Relaxed structures from a DFT study of Si on Ta's site at the coherent twin boundary on (112) in Ta (Im-3m)

They can include metastable forms and reference structures, such as a clean host or a free molecule. Learned potentials proposed many of the starting structures, and made any amorphous part.

A guest at one site (SiTa155), relaxed in r2SCAN with the slip held:
156
Lattice="0 -9.348 0 8.5867 4.674 0 0 0 35.1495" pbc="T T T"
Ta 0.506 -7.011 0.666
Ta 3.368 -7.011 0.668
Ta 0.51 -2.337 0.661
Ta 3.369 -2.337 0.664
Ta 6.226 -2.337 0.666
Ta 6.233 2.337 0.665
Ta 2.414 -4.678 2.019
Ta 5.279 -4.677 2.021
Ta 8.141 -4.675 2.01
Ta 2.414 0.004 2.019
Ta 5.279 0.003 2.021
Ta 8.141 0.001 2.01
Ta 1.443 -7.011 3.375
Ta 1.455 -2.337 3.368
Ta 4.312 -2.337 3.373
Ta 7.168 -2.337 3.354
Ta 4.315 2.337 3.361
Ta 7.175 2.337 3.363
Ta 0.476 -4.667 4.711
Ta 3.338 -4.683 4.735
Ta 6.201 -4.678 4.72
Ta 0.476 -0.007 4.711
Ta 3.338 0.009 4.735
Ta 6.201 0.004 4.72
Ta 2.353 -7.011 6.09
Ta 2.388 -2.337 6.052
Ta 5.239 -2.337 6.072
Ta 8.081 -2.337 6.052
Ta 5.205 2.337 6.078
Ta 8.097 2.337 6.068
Ta 1.402 -4.676 7.37
Ta 4.26 -4.68 7.403
Ta 7.126 -4.694 7.367
Ta 1.402 0.002 7.37
Ta 4.26 0.006 7.403
Ta 7.126 0.02 7.367
Si 0.52 -7.011 8.66
Ta 3.336 -7.011 8.814
Ta 0.553 -2.337 8.759
Ta 3.415 -2.337 8.776
Ta 6.329 -2.337 8.77
Ta 6.276 2.337 8.776
Ta 2.023 -4.719 10.102
Ta 4.886 -4.672 10.124
Ta 7.745 -4.637 10.079
Ta 2.023 0.045 10.102
Ta 4.886 -0.002 10.124
Ta 7.745 -0.037 10.079
Ta 0.094 -7.011 11.413
Ta 0.024 -2.337 11.5
Ta 2.882 -2.337 11.515
Ta 5.76 -2.337 11.501
Ta 5.777 2.337 11.526
Ta 2.966 -7.011 11.586
Ta 0.982 -4.699 12.801
Ta 3.85 -4.651 12.834
Ta 6.724 -4.659 12.806
Ta 0.982 0.025 12.801
Ta 3.85 -0.023 12.834
Ta 6.724 -0.015 12.806
Ta 1.939 -7.011 14.189
Ta 1.936 -2.337 14.161
Ta 4.804 -2.337 14.175
Ta 7.675 -2.337 14.166
Ta 4.807 2.337 14.188
Ta 7.668 2.337 14.161
Ta 0.031 -4.678 15.509
Ta 2.893 -4.67 15.527
Ta 5.76 -4.666 15.519
Ta 0.031 0.004 15.509
Ta 2.893 -0.004 15.527
Ta 5.76 -0.008 15.519
Ta 0.977 -7.011 16.866
Ta 3.84 -7.011 16.879
Ta 0.968 -2.337 16.862
Ta 3.831 -2.337 16.876
Ta 6.697 -2.337 16.872
Ta 6.696 2.337 16.858
Ta 1.917 -4.671 18.222
Ta 4.78 -4.671 18.227
Ta 7.641 -4.675 18.219
Ta 1.917 -0.003 18.222
Ta 4.78 -0.003 18.227
Ta 7.641 0.001 18.219
Ta 0.001 -7.011 19.571
Ta 2.863 -7.011 19.573
Ta 2.86 -2.337 19.576
Ta 5.726 -2.337 19.575
Ta 5.723 2.337 19.572
Ta 8.583 2.337 19.569
Ta 0.95 -4.673 20.921
Ta 3.812 -4.674 20.927
Ta 6.674 -4.673 20.921
Ta 0.95 -0.001 20.921
Ta 3.812 0 20.927
Ta 6.674 -0.001 20.921
Ta 1.909 -7.011 22.271
Ta 1.908 -2.337 22.275
Ta 4.772 -2.337 22.276
Ta 7.635 -2.337 22.273
Ta 4.769 2.337 22.277
Ta 7.631 2.337 22.273
Ta 0.012 -4.673 23.628
Ta 2.874 -4.675 23.63
Ta 5.737 -4.675 23.631
Ta 0.012 -0.001 23.628
Ta 2.874 0.001 23.63
Ta 5.737 0.001 23.631
Ta 0.965 -7.011 24.936
Ta 3.827 -7.011 24.938
Ta 0.966 -2.337 24.935
Ta 3.829 -2.337 24.938
Ta 6.69 -2.337 24.937
Ta 6.69 2.337 24.938
Ta 1.829 -4.674 26.344
Ta 4.691 -4.674 26.345
Ta 7.553 -4.674 26.343
Ta 1.829 0 26.344
Ta 4.691 0 26.345
Ta 7.553 0 26.343
Ta 0.417 -7.011 27.692
Ta 3.28 -7.011 27.694
Ta 0.42 -2.337 27.692
Ta 3.283 -2.337 27.695
Ta 6.144 -2.337 27.694
Ta 6.142 2.337 27.695
Ta 2.432 -4.673 29.094
Ta 5.294 -4.674 29.095
Ta 8.156 -4.674 29.093
Ta 2.432 -0.001 29.094
Ta 5.294 0 29.095
Ta 8.156 0 29.093
Ta 1.483 -7.011 30.404
Ta 1.482 -2.337 30.404
Ta 4.345 -2.337 30.407
Ta 7.208 -2.337 30.405
Ta 4.345 2.337 30.405
Ta 7.207 2.337 30.403
Ta 0.518 -4.675 31.759
Ta 3.38 -4.674 31.762
Ta 6.242 -4.674 31.76
Ta 0.518 0.001 31.759
Ta 3.38 0 31.762
Ta 6.242 0 31.76
Ta 2.421 -7.011 33.113
Ta 2.42 -2.337 33.112
Ta 5.281 -2.337 33.114
Ta 8.145 -2.337 33.111
Ta 5.284 2.337 33.111
Ta 8.145 2.337 33.109
Ta 1.462 -4.675 34.461
Ta 4.324 -4.675 34.465
Ta 7.186 -4.675 34.459
Ta 1.462 0.001 34.461
Ta 4.324 0.001 34.465
Ta 7.186 0.001 34.459

A guest at one site (SiTa155), relaxed in r2SCAN with the slip held:
156
Lattice="0 -9.348 0 8.5867 4.674 0 0 0 35.1495" pbc="T T T"
Ta 0.479 -7.008 0.657
Ta 3.341 -7.014 0.667
Ta 0.479 -2.34 0.657
Ta 3.341 -2.334 0.667
Ta 6.203 -2.331 0.674
Ta 6.203 2.331 0.674
Ta 2.405 -4.674 2.005
Ta 5.259 -4.674 2.019
Ta 8.111 -4.674 1.995
Ta 2.395 0 2.027
Ta 5.27 0 2.014
Ta 8.126 0 2.026
Ta 1.452 -6.997 3.351
Ta 1.452 -2.351 3.351
Ta 4.315 -2.329 3.385
Ta 7.178 -2.339 3.381
Ta 4.315 2.329 3.385
Ta 7.178 2.339 3.381
Ta 0.488 0 4.642
Ta 0.514 -4.674 4.721
Ta 3.4 -4.674 4.698
Ta 6.257 -4.674 4.733
Ta 3.324 0 4.74
Ta 6.194 0 4.725
Ta 2.435 -6.982 6.043
Ta 2.435 -2.366 6.043
Ta 5.29 -2.348 6.086
Ta 8.163 -2.343 6.053
Ta 5.29 2.348 6.086
Ta 8.163 2.343 6.053
Si 1.524 0 7.175
Ta 1.485 -4.674 7.357
Ta 4.355 -4.674 7.38
Ta 7.343 -4.674 7.447
Ta 4.322 0 7.36
Ta 7.221 0 7.361
Ta 0.622 -7.053 8.723
Ta 0.622 -2.295 8.723
Ta 3.481 -6.998 8.765
Ta 3.481 -2.35 8.765
Ta 6.344 -2.336 8.782
Ta 6.344 2.336 8.782
Ta 1.909 0 10.003
Ta 1.976 -4.674 10.096
Ta 4.852 0 10.082
Ta 7.73 0 10.101
Ta 4.803 -4.674 10.163
Ta 7.583 -4.674 10.233
Ta 2.814 -7.05 11.479
Ta 2.814 -2.298 11.479
Ta 5.685 -2.333 11.513
Ta 8.559 -2.337 11.48
Ta 5.685 2.333 11.513
Ta 8.559 2.337 11.48
Ta 0.929 -4.674 12.807
Ta 3.775 -4.674 12.828
Ta 0.948 0 12.789
Ta 3.814 0 12.793
Ta 6.666 0 12.827
Ta 6.641 -4.674 12.858
Ta 1.916 -7.016 14.157
Ta 1.916 -2.332 14.157
Ta 4.773 -2.328 14.178
Ta 7.643 -2.332 14.175
Ta 4.773 2.328 14.178
Ta 7.643 2.332 14.175
Ta 0.018 -4.674 15.521
Ta 2.882 -4.674 15.515
Ta 5.746 -4.674 15.528
Ta 0.026 0 15.515
Ta 2.886 0 15.512
Ta 5.745 0 15.535
Ta 0.987 -7.012 16.869
Ta 3.847 -7.013 16.873
Ta 0.987 -2.336 16.869
Ta 3.847 -2.335 16.873
Ta 6.712 -2.338 16.88
Ta 6.712 2.338 16.88
Ta 1.942 -4.674 18.217
Ta 4.806 -4.674 18.226
Ta 7.668 -4.674 18.23
Ta 1.941 0 18.221
Ta 4.803 0 18.23
Ta 7.665 0 18.23
Ta 0.035 -7.011 19.576
Ta 2.897 -7.011 19.572
Ta 0.035 -2.337 19.576
Ta 2.897 -2.337 19.572
Ta 5.76 -2.337 19.579
Ta 5.76 2.337 19.579
Ta 0.993 -4.674 20.925
Ta 3.854 -4.674 20.925
Ta 6.717 -4.674 20.928
Ta 0.992 0 20.926
Ta 3.855 0 20.927
Ta 6.718 0 20.93
Ta 1.952 -7.011 22.276
Ta 1.952 -2.337 22.276
Ta 4.814 -2.337 22.279
Ta 7.677 -2.337 22.281
Ta 4.814 2.337 22.279
Ta 7.677 2.337 22.281
Ta 0.054 -4.674 23.634
Ta 2.917 -4.674 23.632
Ta 5.779 -4.674 23.635
Ta 0.055 0 23.634
Ta 2.917 0 23.631
Ta 5.779 0 23.636
Ta 1.004 -7.011 24.943
Ta 3.867 -7.011 24.943
Ta 1.004 -2.337 24.943
Ta 3.867 -2.337 24.943
Ta 6.728 -2.338 24.947
Ta 6.728 2.338 24.947
Ta 1.85 -4.674 26.344
Ta 4.713 -4.674 26.345
Ta 7.576 -4.674 26.346
Ta 1.85 0 26.342
Ta 4.712 0 26.346
Ta 7.574 0 26.346
Ta 0.393 -7.012 27.693
Ta 3.255 -7.011 27.692
Ta 0.393 -2.336 27.693
Ta 3.255 -2.337 27.692
Ta 6.117 -2.337 27.696
Ta 6.117 2.337 27.696
Ta 2.391 -4.674 29.1
Ta 5.254 -4.674 29.105
Ta 8.115 -4.674 29.105
Ta 2.392 0 29.097
Ta 5.254 0 29.103
Ta 8.116 0 29.101
Ta 1.438 -7.012 30.406
Ta 1.438 -2.336 30.406
Ta 4.3 -2.336 30.41
Ta 7.162 -2.337 30.411
Ta 4.3 2.336 30.41
Ta 7.162 2.337 30.411
Ta 0.471 -4.674 31.762
Ta 3.334 -4.674 31.761
Ta 6.196 -4.674 31.767
Ta 0.473 0 31.762
Ta 3.334 0 31.763
Ta 6.195 0 31.763
Ta 2.375 -7.011 33.109
Ta 2.375 -2.337 33.109
Ta 5.236 -2.335 33.117
Ta 8.1 -2.338 33.112
Ta 5.236 2.335 33.117
Ta 8.1 2.338 33.112
Ta 1.426 -4.674 34.459
Ta 4.285 -4.674 34.464
Ta 7.144 -4.674 34.475
Ta 1.427 0 34.465
Ta 4.287 0 34.474
Ta 7.149 0 34.467

A guest at one site (SiTa155), relaxed in r2SCAN with the slip held:
156
Lattice="0 -9.348 0 8.5867 4.674 0 0 0 35.1495" pbc="T T T"
Ta 6.215 2.337 0.641
Ta 0.492 -7.011 0.666
Ta 3.348 -7.011 0.677
Ta 0.492 -2.337 0.671
Ta 3.356 -2.337 0.671
Ta 6.216 -2.337 0.676
Ta 2.397 -4.672 2.025
Ta 5.259 -4.681 2.026
Ta 8.127 -4.666 2.013
Ta 2.397 -0.002 2.025
Ta 5.259 0.007 2.026
Ta 8.127 -0.008 2.013
Ta 7.14 2.337 3.343
Ta 1.462 -7.011 3.4
Ta 1.44 -2.337 3.367
Ta 4.312 -2.337 3.353
Ta 7.182 -2.337 3.372
Ta 4.3 2.337 3.368
Ta 0.481 -4.665 4.694
Ta 3.349 -4.687 4.717
Ta 6.218 -4.667 4.709
Ta 0.481 -0.009 4.694
Ta 3.349 0.013 4.717
Ta 6.218 -0.007 4.709
Si 2.453 -7.011 6.114
Ta 2.386 -2.337 6.051
Ta 5.237 -2.337 6.052
Ta 8.156 -2.337 6.055
Ta 5.258 2.337 6.052
Ta 8.131 2.337 6.056
Ta 1.44 -4.679 7.332
Ta 1.44 0.005 7.332
Ta 4.283 -4.702 7.362
Ta 7.166 -4.674 7.354
Ta 4.283 0.028 7.362
Ta 7.166 0 7.354
Ta 0.605 -7.011 8.745
Ta 3.467 -2.337 8.746
Ta 3.465 -7.011 8.773
Ta 0.592 -2.337 8.772
Ta 6.348 -2.337 8.763
Ta 6.314 2.337 8.756
Ta 2.02 -4.673 10.095
Ta 4.887 -4.673 10.096
Ta 7.752 -4.675 10.102
Ta 2.02 -0.001 10.095
Ta 4.887 -0.001 10.096
Ta 7.752 0.001 10.102
Ta 0.013 -7.011 11.504
Ta 2.878 -7.011 11.513
Ta 0.009 -2.337 11.511
Ta 2.873 -2.337 11.497
Ta 5.74 -2.337 11.507
Ta 5.731 2.337 11.509
Ta 0.965 -4.673 12.813
Ta 3.829 -4.672 12.812
Ta 6.69 -4.672 12.818
Ta 0.965 -0.001 12.813
Ta 3.829 -0.002 12.812
Ta 6.69 -0.002 12.818
Ta 1.932 -7.011 14.166
Ta 1.932 -2.337 14.169
Ta 4.793 -2.337 14.17
Ta 7.656 -2.337 14.171
Ta 4.791 2.337 14.17
Ta 7.652 2.337 14.17
Ta 0.023 -4.673 15.522
Ta 2.885 -4.673 15.522
Ta 5.747 -4.674 15.524
Ta 0.023 -0.001 15.522
Ta 2.885 -0.001 15.522
Ta 5.747 0 15.524
Ta 0.976 -7.011 16.871
Ta 3.837 -7.011 16.873
Ta 0.977 -2.337 16.873
Ta 3.838 -2.337 16.871
Ta 6.701 -2.337 16.874
Ta 6.7 2.337 16.874
Ta 1.925 -4.674 18.222
Ta 4.788 -4.674 18.223
Ta 7.65 -4.674 18.224
Ta 1.925 0 18.222
Ta 4.788 0 18.223
Ta 7.65 0 18.224
Ta 0.01 -7.011 19.574
Ta 2.872 -7.011 19.575
Ta 0.011 -2.337 19.575
Ta 2.873 -2.337 19.576
Ta 5.735 -2.337 19.576
Ta 5.735 2.337 19.576
Ta 0.965 -4.674 20.926
Ta 3.827 -4.674 20.927
Ta 6.69 -4.674 20.927
Ta 0.965 0 20.926
Ta 3.827 0 20.927
Ta 6.69 0 20.927
Ta 1.924 -7.011 22.277
Ta 1.924 -2.337 22.277
Ta 4.786 -2.337 22.277
Ta 7.649 -2.337 22.277
Ta 4.786 2.337 22.277
Ta 7.648 2.337 22.277
Ta 0.027 -4.674 23.633
Ta 2.889 -4.674 23.633
Ta 5.751 -4.674 23.633
Ta 0.027 0 23.633
Ta 2.889 0 23.633
Ta 5.751 0 23.633
Ta 0.978 -7.011 24.941
Ta 3.84 -7.011 24.942
Ta 0.979 -2.337 24.941
Ta 3.841 -2.337 24.942
Ta 6.702 -2.337 24.941
Ta 6.704 2.337 24.942
Ta 1.834 -4.674 26.345
Ta 4.697 -4.674 26.346
Ta 7.56 -4.674 26.345
Ta 1.834 0 26.345
Ta 4.697 0 26.346
Ta 7.56 0 26.345
Ta 0.407 -7.011 27.696
Ta 3.27 -7.011 27.697
Ta 0.407 -2.337 27.695
Ta 3.268 -2.337 27.696
Ta 6.13 -2.337 27.696
Ta 6.132 2.337 27.695
Ta 2.413 -4.674 29.1
Ta 5.275 -4.675 29.1
Ta 8.138 -4.674 29.099
Ta 2.413 0 29.1
Ta 5.275 0.001 29.1
Ta 8.138 0 29.099
Ta 1.463 -7.011 30.407
Ta 1.464 -2.337 30.41
Ta 4.325 -2.337 30.409
Ta 7.187 -2.337 30.408
Ta 4.326 2.337 30.409
Ta 7.188 2.337 30.406
Ta 0.498 -4.675 31.761
Ta 3.359 -4.674 31.764
Ta 6.222 -4.673 31.761
Ta 0.498 0.001 31.761
Ta 3.359 0 31.764
Ta 6.222 -0.001 31.761
Ta 2.399 -7.011 33.121
Ta 2.404 -2.337 33.119
Ta 5.26 -2.337 33.113
Ta 8.121 -2.337 33.117
Ta 5.261 2.337 33.111
Ta 8.126 2.337 33.116
Ta 1.442 -4.675 34.469
Ta 4.304 -4.676 34.468
Ta 7.17 -4.674 34.465
Ta 1.442 0.001 34.469
Ta 4.304 0.002 34.468
Ta 7.17 0 34.465

A guest at one site (SiTa155), relaxed in r2SCAN with the slip held:
156
Lattice="0 -9.348 0 8.5867 4.674 0 0 0 35.1495" pbc="T T T"
Ta 0.491 -7.011 0.657
Ta 3.354 -7.019 0.669
Ta 0.491 -2.337 0.657
Ta 3.354 -2.329 0.669
Ta 6.218 -2.345 0.668
Ta 6.218 2.345 0.668
Ta 2.407 -4.674 2.004
Ta 5.258 -4.674 2.006
Ta 8.151 -4.674 2.006
Si 2.419 0 1.999
Ta 5.261 0 2
Ta 8.149 0 2.005
Ta 1.455 -7.021 3.335
Ta 1.455 -2.327 3.335
Ta 7.182 -2.333 3.344
Ta 7.182 2.333 3.344
Ta 4.318 -2.332 3.35
Ta 4.318 2.332 3.35
Ta 0.495 -4.674 4.701
Ta 3.367 -4.674 4.684
Ta 6.252 -4.674 4.705
Ta 0.511 0 4.689
Ta 3.357 0 4.682
Ta 6.221 0 4.685
Ta 2.403 -7.01 6.036
Ta 2.403 -2.338 6.036
Ta 5.261 -2.334 6.038
Ta 8.127 -2.341 6.036
Ta 5.261 2.334 6.038
Ta 8.127 2.341 6.036
Ta 4.306 -4.674 7.344
Ta 1.453 0 7.338
Ta 7.172 0 7.347
Ta 1.444 -4.674 7.352
Ta 7.164 -4.674 7.366
Ta 4.308 0 7.358
Ta 0.586 -7.011 8.753
Ta 3.447 -7.012 8.753
Ta 0.586 -2.337 8.753
Ta 3.447 -2.336 8.753
Ta 6.308 -2.338 8.753
Ta 6.308 2.338 8.753
Ta 2.018 -4.674 10.106
Ta 4.881 -4.674 10.101
Ta 7.741 -4.674 10.107
Ta 2.016 0 10.096
Ta 4.883 0 10.108
Ta 7.744 0 10.102
Ta 0.011 -7.01 11.509
Ta 2.874 -7.013 11.509
Ta 0.011 -2.338 11.509
Ta 2.874 -2.335 11.509
Ta 5.736 -2.339 11.511
Ta 5.736 2.339 11.511
Ta 0.963 -4.674 12.818
Ta 3.824 -4.674 12.818
Ta 6.687 -4.674 12.821
Ta 0.963 0 12.816
Ta 3.826 0 12.819
Ta 6.687 0 12.817
Ta 1.928 -7.011 14.173
Ta 1.928 -2.337 14.173
Ta 4.79 -2.337 14.174
Ta 7.652 -2.337 14.173
Ta 4.79 2.337 14.174
Ta 7.652 2.337 14.173
Ta 0.024 -4.674 15.525
Ta 2.886 -4.674 15.526
Ta 5.748 -4.674 15.526
Ta 0.024 0 15.525
Ta 2.886 0 15.525
Ta 5.749 0 15.526
Ta 0.978 -7.012 16.876
Ta 3.84 -7.011 16.876
Ta 0.978 -2.336 16.876
Ta 3.84 -2.337 16.876
Ta 6.702 -2.337 16.876
Ta 6.702 2.337 16.876
Ta 1.926 -4.674 18.228
Ta 4.788 -4.674 18.228
Ta 7.651 -4.674 18.228
Ta 1.927 0 18.228
Ta 4.789 0 18.229
Ta 7.651 0 18.228
Ta 0.013 -7.011 19.58
Ta 2.875 -7.012 19.58
Ta 0.013 -2.337 19.58
Ta 2.875 -2.336 19.58
Ta 5.738 -2.337 19.58
Ta 5.738 2.337 19.58
Ta 0.968 -4.674 20.93
Ta 3.83 -4.674 20.93
Ta 6.692 -4.674 20.931
Ta 0.967 0 20.931
Ta 3.83 0 20.931
Ta 6.692 0 20.929
Ta 1.926 -7.011 22.282
Ta 1.926 -2.337 22.282
Ta 4.788 -2.337 22.282
Ta 7.65 -2.337 22.282
Ta 4.788 2.337 22.282
Ta 7.65 2.337 22.282
Ta 0.029 -4.674 23.638
Ta 2.891 -4.674 23.639
Ta 5.753 -4.674 23.637
Ta 0.028 0 23.639
Ta 2.891 0 23.638
Ta 5.753 0 23.637
Ta 0.979 -7.012 24.947
Ta 3.841 -7.012 24.947
Ta 0.979 -2.336 24.947
Ta 3.841 -2.336 24.947
Ta 6.703 -2.337 24.946
Ta 6.703 2.337 24.946
Ta 7.557 0 26.349
Ta 1.832 -4.674 26.352
Ta 4.694 -4.674 26.351
Ta 7.558 -4.674 26.353
Ta 1.836 0 26.351
Ta 4.697 0 26.352
Ta 0.405 -7.012 27.7
Ta 3.265 -7.012 27.701
Ta 0.405 -2.336 27.7
Ta 3.265 -2.336 27.701
Ta 6.129 -2.337 27.699
Ta 6.129 2.337 27.699
Ta 2.413 -4.674 29.107
Ta 5.272 -4.674 29.102
Ta 8.134 -4.674 29.109
Ta 2.41 0 29.11
Ta 5.273 0 29.104
Ta 8.137 0 29.106
Ta 1.458 -7.012 30.417
Ta 1.458 -2.336 30.417
Ta 4.32 -2.335 30.416
Ta 7.185 -2.336 30.414
Ta 4.32 2.335 30.416
Ta 7.185 2.336 30.414
Ta 6.219 0 31.75
Ta 0.493 -4.674 31.773
Ta 3.356 -4.674 31.772
Ta 6.214 -4.674 31.773
Ta 0.489 0 31.765
Ta 3.349 0 31.78
Ta 2.391 -7.007 33.126
Ta 2.391 -2.341 33.126
Ta 5.253 -2.33 33.129
Ta 8.12 -2.341 33.12
Ta 5.253 2.33 33.129
Ta 8.12 2.341 33.12
Ta 1.435 -4.674 34.474
Ta 4.308 -4.674 34.457
Ta 7.172 -4.674 34.469
Ta 1.447 0 34.478
Ta 4.29 0 34.474
Ta 7.13 0 34.453

A guest at one site (SiTa155), relaxed in r2SCAN with the slip held:
156
Lattice="0 -9.348 0 8.5867 4.674 0 0 0 35.1495" pbc="T T T"
Si 0.495 -7.011 0.655
Ta 3.344 -7.011 0.654
Ta 0.495 -2.337 0.655
Ta 3.345 -2.337 0.656
Ta 6.233 -2.337 0.655
Ta 6.233 2.337 0.654
Ta 2.412 -4.673 1.996
Ta 5.272 -4.68 1.992
Ta 8.137 -4.666 1.991
Ta 2.412 -0.001 1.996
Ta 5.272 0.006 1.992
Ta 8.137 -0.008 1.991
Ta 1.453 -7.011 3.325
Ta 1.464 -2.337 3.334
Ta 7.196 -2.337 3.333
Ta 4.317 2.337 3.34
Ta 4.352 -2.337 3.354
Ta 7.178 2.337 3.352
Ta 0.507 -4.672 4.683
Ta 3.364 -4.677 4.684
Ta 6.231 -4.668 4.679
Ta 0.507 -0.002 4.683
Ta 3.364 0.003 4.684
Ta 6.231 -0.006 4.679
Ta 2.401 -7.011 6.047
Ta 2.396 -2.337 6.038
Ta 8.126 -2.337 6.032
Ta 5.263 2.337 6.039
Ta 8.122 2.337 6.042
Ta 5.255 -2.337 6.058
Ta 7.172 -4.671 7.348
Ta 7.172 -0.003 7.348
Ta 1.447 -4.674 7.351
Ta 4.307 -4.673 7.35
Ta 1.447 0 7.351
Ta 4.307 -0.001 7.35
Ta 0.588 -7.011 8.75
Ta 3.453 -7.011 8.753
Ta 0.587 -2.337 8.754
Ta 3.448 -2.337 8.752
Ta 6.312 -2.337 8.755
Ta 6.315 2.337 8.758
Ta 2.018 -4.674 10.108
Ta 4.881 -4.674 10.106
Ta 7.742 -4.674 10.105
Ta 2.018 0 10.108
Ta 4.881 0 10.106
Ta 7.742 0 10.105
Ta 0.012 -7.011 11.508
Ta 2.873 -7.011 11.511
Ta 0.01 -2.337 11.509
Ta 2.872 -2.337 11.51
Ta 5.735 -2.337 11.511
Ta 5.734 2.337 11.509
Ta 0.961 -4.675 12.819
Ta 3.823 -4.673 12.819
Ta 6.686 -4.674 12.819
Ta 0.961 0.001 12.819
Ta 3.823 -0.001 12.819
Ta 6.686 0 12.819
Ta 1.927 -7.011 14.175
Ta 1.927 -2.337 14.175
Ta 4.789 -2.337 14.176
Ta 7.651 -2.337 14.174
Ta 4.789 2.337 14.174
Ta 7.652 2.337 14.174
Ta 0.023 -4.674 15.526
Ta 2.885 -4.674 15.527
Ta 5.747 -4.674 15.526
Ta 0.023 0 15.526
Ta 2.885 0 15.527
Ta 5.747 0 15.526
Ta 0.978 -7.011 16.877
Ta 3.84 -7.011 16.877
Ta 0.977 -2.337 16.878
Ta 3.84 -2.337 16.878
Ta 6.702 -2.337 16.877
Ta 6.702 2.337 16.877
Ta 1.926 -4.674 18.23
Ta 4.789 -4.674 18.229
Ta 7.651 -4.674 18.229
Ta 1.926 0 18.23
Ta 4.789 0 18.229
Ta 7.651 0 18.229
Ta 0.013 -7.011 19.582
Ta 2.876 -7.011 19.581
Ta 0.013 -2.337 19.581
Ta 2.876 -2.337 19.582
Ta 5.738 -2.337 19.582
Ta 5.738 2.337 19.581
Ta 0.968 -4.674 20.932
Ta 3.831 -4.674 20.932
Ta 6.693 -4.674 20.932
Ta 0.968 0 20.932
Ta 3.831 0 20.932
Ta 6.693 0 20.932
Ta 1.926 -7.011 22.285
Ta 1.926 -2.337 22.285
Ta 4.788 -2.337 22.284
Ta 7.651 -2.337 22.284
Ta 4.789 2.337 22.283
Ta 7.651 2.337 22.284
Ta 0.029 -4.675 23.64
Ta 2.892 -4.674 23.64
Ta 5.754 -4.675 23.64
Ta 0.029 0.001 23.64
Ta 2.892 0 23.64
Ta 5.754 0.001 23.64
Ta 3.842 -7.011 24.948
Ta 0.981 -2.337 24.95
Ta 3.843 -2.337 24.949
Ta 6.704 -2.337 24.948
Ta 6.705 2.337 24.949
Ta 0.979 -7.011 24.95
Ta 1.836 -4.674 26.354
Ta 4.697 -4.674 26.353
Ta 7.56 -4.674 26.351
Ta 1.836 0 26.354
Ta 4.697 0 26.353
Ta 7.56 0 26.351
Ta 0.403 -7.011 27.708
Ta 3.266 -7.011 27.704
Ta 0.404 -2.337 27.705
Ta 3.263 -2.337 27.701
Ta 6.124 -2.337 27.706
Ta 6.129 2.337 27.706
Ta 2.405 -4.677 29.11
Ta 5.271 -4.675 29.109
Ta 8.13 -4.674 29.108
Ta 2.405 0.003 29.11
Ta 5.271 0.001 29.109
Ta 8.13 0 29.108
Ta 1.451 -7.011 30.427
Ta 1.456 -2.337 30.417
Ta 4.314 -2.337 30.42
Ta 7.176 -2.337 30.412
Ta 4.322 2.337 30.401
Ta 7.182 2.337 30.421
Ta 0.484 -4.672 31.776
Ta 3.347 -4.68 31.779
Ta 6.213 -4.671 31.774
Ta 0.484 -0.002 31.776
Ta 3.347 0.006 31.779
Ta 6.213 -0.003 31.774
Ta 2.381 -7.011 33.126
Ta 2.399 -2.337 33.106
Ta 5.26 -2.337 33.119
Ta 8.124 -2.337 33.134
Ta 5.225 2.337 33.104
Ta 8.113 2.337 33.124
Ta 1.441 -4.682 34.467
Ta 4.305 -4.668 34.467
Ta 7.166 -4.675 34.463
Ta 1.441 0.008 34.467
Ta 4.305 -0.006 34.467
Ta 7.166 0.001 34.463
